Relaxed point defects in CuAlHg3Be3Te8 (P-4)

Each is one defect in a periodic cell, named by the atoms that it adds and removes. Nearby atoms may have rearranged, and its site needn't be the most stable one. Unless it was free, the lattice is the bulk crystal's, which may come from another functional.

One interstitial H atom (Al4Be12Cu4HHg12Te32, charge +1), loosely relaxed in r2SCAN+rVV10:
65
Lattice="-12.2099 0 0 0 -12.2099 0 -6.1049 -6.1049 11.8398" pbc="T T T"
Cu -6.097 -12.215 0.036
Al -3.09 -9.152 0.023
Cu -12.2 -6.093 0.02
Cu -6.097 -6.095 0.028
Al -9.154 -3.068 0.043
Al -3.078 -3.082 0.012
H -11.287 -11.678 0.677
Te -1.71 -7.415 1.437
Te -4.428 -10.87 1.481
Te -7.767 -7.432 1.482
Te -10.53 -4.772 1.481
Te -4.438 -4.763 1.486
Te -1.726 -1.398 1.514
Te -7.779 -1.347 1.475
Te -10.341 -10.61 1.739
Hg -6.103 -9.166 2.938
Hg -6.126 -3.075 2.95
Be -3.076 -12.214 3.014
Be -9.16 -6.113 3.007
Be -3.054 -6.097 3.008
Hg -12.201 -3.084 2.951
Be -9.072 -12.281 3.083
Hg -12.437 -9.056 3.092
Te -10.698 -13.431 4.468
Te -4.611 -13.428 4.462
Te -13.755 -11.035 4.509
Te -7.588 -10.995 4.508
Te -10.701 -7.318 4.475
Te -4.595 -7.314 4.457
Te -13.723 -4.9 4.481
Te -7.631 -4.905 4.479
Hg -9.157 -9.151 5.903
Hg -3.063 -9.125 5.905
Hg -9.141 -3.045 5.898
Hg -3.038 -3.029 5.871
Be -12.186 -12.218 6
Be -6.079 -12.217 6.006
Be -12.201 -6.099 5.992
Be -6.099 -6.109 5.977
Te -13.42 -13.777 7.436
Te -7.319 -13.766 7.439
Te -10.992 -10.637 7.435
Te -4.876 -10.64 7.438
Te -13.416 -7.669 7.435
Te -7.31 -7.673 7.43
Te -10.986 -4.529 7.428
Te -4.891 -4.522 7.407
Hg -15.247 -12.197 8.843
Hg -9.166 -12.208 8.849
Hg -15.258 -6.069 8.789
Hg -9.184 -6.143 8.814
Be -12.203 -15.273 8.948
Be -6.093 -15.266 8.931
Be -6.112 -9.177 8.948
Be -12.213 -9.166 8.958
Te -13.562 -16.686 10.417
Te -7.513 -16.624 10.39
Te -16.961 -13.854 10.408
Te -10.863 -13.856 10.417
Te -13.576 -10.558 10.436
Te -7.475 -10.563 10.426
Te -16.911 -7.773 10.387
Te -10.855 -7.762 10.426
Cu -6.424 -6.353 11.582
Al -15.187 -15.178 11.773

One interstitial H atom (Al4Be12Cu4HHg12Te32, charge -1), loosely relaxed in r2SCAN+rVV10:
65
Lattice="-12.2099 0 0 0 -12.2099 0 -6.1049 -6.1049 11.8398" pbc="T T T"
Al -8.732 -9.512 0.388
H -7.786 -10.336 1.336
Te -4.44 -10.836 1.429
Te -1.691 -7.406 1.409
Te -10.53 -4.72 1.428
Te -4.419 -4.74 1.449
Te -7.802 -1.272 1.383
Te -1.717 -1.344 1.434
Te -10.675 -10.941 1.469
Te -7.745 -7.28 1.457
Hg -6.152 -3.001 2.832
Hg -12.255 -9.132 2.876
Hg -6.148 -9.094 2.88
Hg -12.201 -3.011 2.894
Be -9.197 -12.184 2.964
Be -3.071 -12.188 2.961
Be -3.039 -6.089 2.981
Be -9.14 -6.025 2.978
Te -4.615 -13.401 4.416
Te -13.736 -10.986 4.433
Te -7.613 -10.985 4.436
Te -10.693 -7.294 4.39
Te -13.706 -4.858 4.427
Te -7.596 -4.838 4.441
Te -10.68 -13.425 4.46
Te -4.564 -7.284 4.457
Hg -3.034 -15.209 5.845
Hg -9.132 -9.113 5.821
Hg -9.072 -15.19 5.904
Be -12.204 -12.185 5.936
Hg -3.063 -9.154 5.873
Be -12.184 -6.088 5.918
Be -6.082 -6.068 5.944
Be -6.098 -12.183 5.964
Te -10.95 -4.516 7.34
Te -13.427 -13.72 7.394
Te -4.848 -10.664 7.427
Te -10.966 -10.617 7.37
Te -13.398 -7.663 7.361
Te -7.301 -7.651 7.39
Te -4.89 -4.486 7.384
Te -7.258 -13.735 7.476
Hg -15.275 -6.098 8.738
Be -12.188 -15.255 8.836
Hg -9.158 -12.18 8.826
Hg -9.164 -6.096 8.8
Be -12.2 -9.156 8.886
Be -6.091 -9.17 8.902
Be -6.021 -15.233 9.006
Hg -15.355 -12.338 8.96
Te -13.518 -16.705 10.225
Te -13.595 -10.527 10.35
Te -7.493 -16.643 10.378
Te -10.862 -13.85 10.366
Te -7.415 -10.585 10.405
Te -10.812 -7.791 10.368
Te -16.957 -7.739 10.356
Te -16.781 -14.063 10.58
Cu -12.172 -6.077 11.74
Al -9.171 -15.243 11.819
Cu -18.21 -12.288 11.788
Cu -12.186 -12.131 11.791
Al -9.129 -9.188 11.811
Al -15.258 -9.125 11.807
Cu -6.18 -6.134 11.796

One interstitial H atom (Al8Be24Cu8HHg24Te64, atomic moments summing to 0.6 μB), relaxed in r2SCAN+rVV10:
129
Lattice="0 12.2099 -11.8398 12.2099 0 -11.8398 -12.2099 0 -11.8398" pbc="T T T"
Be 3.016 12.169 -32.507
Te 1.497 10.941 -31.051
Be -6.091 12.205 -29.564
Be 0.002 12.189 -29.551
Be 0.003 6.083 -29.546
Te 1.23 7.623 -28.083
Te -1.211 10.623 -28.104
Te 4.892 10.655 -28.118
Hg -3.047 12.198 -26.693
Be -6.09 9.125 -26.604
Be 0.011 9.133 -26.592
Be 6.109 9.171 -26.609
Be 0.042 3.043 -26.549
Te 4.722 7.78 -25.157
Te -1.327 7.727 -25.103
Te -4.717 10.516 -25.137
Te 1.364 10.556 -25.127
Te 7.47 10.562 -25.123
Te 1.447 4.317 -24.999
Al -3.052 3.052 -23.675
Cu 0.056 6.047 -23.687
Cu -6.1 6.1 -23.674
Al -3.028 9.135 -23.685
Al -9.153 9.158 -23.677
Al 3.057 9.17 -23.685
Cu -6.073 12.198 -23.732
Te 4.422 4.997 -22.256
Te 1.641 1.285 -22.199
Te -1.683 4.766 -22.228
Te -4.414 7.444 -22.227
Te 1.675 7.475 -22.224
Te 7.816 7.474 -22.218
Te -7.787 10.891 -22.246
Te -1.694 10.883 -22.241
Te 4.425 10.872 -22.226
Te 10.532 10.859 -22.211
Hg -0.003 3.051 -20.78
Hg -6.114 9.165 -20.799
Hg -0.026 9.181 -20.773
Hg 6.097 9.152 -20.771
Be -3.047 0.001 -20.683
Be -9.157 6.101 -20.689
Be -3.051 6.106 -20.689
Be 9.132 6.069 -20.694
Be 3.037 6.189 -20.642
Te 7.547 4.828 -19.309
Te -1.5 1.204 -19.228
Te 4.564 1.201 -19.226
Te -4.592 4.89 -19.237
Te 1.511 4.901 -19.241
Te -7.609 7.32 -19.242
Te -1.513 7.326 -19.233
Te 10.672 7.272 -19.218
Te 4.596 7.352 -19.194
Te -4.604 11.002 -19.248
Te 1.505 11.003 -19.237
Te 7.622 10.987 -19.24
Hg -3.034 3.061 -17.826
Hg 3.046 3.062 -17.807
Hg -9.156 9.12 -17.773
Hg -3.055 9.176 -17.821
Hg 3.046 9.191 -17.785
Hg 9.158 9.154 -17.815
Be 6.106 0.01 -17.725
Be -6.102 6.111 -17.723
Be 0.003 6.113 -17.721
Be 6.115 6.076 -17.739
Te -4.861 1.558 -16.293
Te 1.214 1.559 -16.277
Te 7.325 1.575 -16.285
Te -1.209 4.549 -16.273
Te 4.89 4.536 -16.274
Te -7.312 4.552 -16.27
Te 7.329 7.639 -16.287
Te -4.883 7.679 -16.281
Te 1.219 7.673 -16.271
Te 4.919 10.634 -16.271
Te -1.215 10.654 -16.273
Te 11.014 4.516 -16.249
Hg 3.057 0.008 -14.853
Hg -3.05 6.117 -14.854
Hg 3.039 12.183 -14.888
Be -0.001 3.049 -14.762
Be 6.107 3.048 -14.758
Be -6.078 3.051 -14.788
Hg -9.205 6.001 -14.767
Hg 3.056 6.106 -14.845
Hg 9.174 6.101 -14.841
Be -0.005 9.156 -14.759
Te -7.427 1.614 -13.364
Te 10.844 1.648 -13.274
Te -1.363 1.654 -13.287
Te 4.748 1.655 -13.278
Te 1.362 4.445 -13.284
Te 7.47 4.445 -13.28
Te -4.743 4.458 -13.287
Te -1.359 7.762 -13.278
Te 4.745 7.754 -13.276
Te 1.364 10.55 -13.284
Al -3.052 3.056 -11.853
Cu -6.055 6.198 -11.883
Cu 0.002 0.002 -11.845
Cu 6.109 0.003 -11.835
Al 3.054 3.051 -11.845
Cu 0.001 6.102 -11.84
Al -3.041 9.174 -11.848
Cu -0.021 12.192 -11.843
Al -8.932 2.925 -11.643
H -7.782 2.189 -10.52
Te -4.422 1.349 -10.404
Te 1.685 1.34 -10.39
Te 7.796 1.338 -10.381
Te -1.688 4.76 -10.395
Te 4.421 4.759 -10.388
Te 1.685 7.442 -10.387
Hg -6.267 3.018 -9.081
Be -3.064 0.012 -8.853
Be 3.053 0.002 -8.851
Hg -0.009 3.045 -8.936
Hg 6.104 3.046 -8.933
Hg -0.035 9.108 -8.912
Te -1.526 1.222 -7.391
Te 4.598 1.207 -7.391
Te 1.509 4.882 -7.4
Hg -3.064 3.093 -5.989
Hg 3.071 3.062 -5.968
Be -0.006 0.009 -5.885
Te 1.217 1.567 -4.438
Hg -3.055 0.012 -3.017
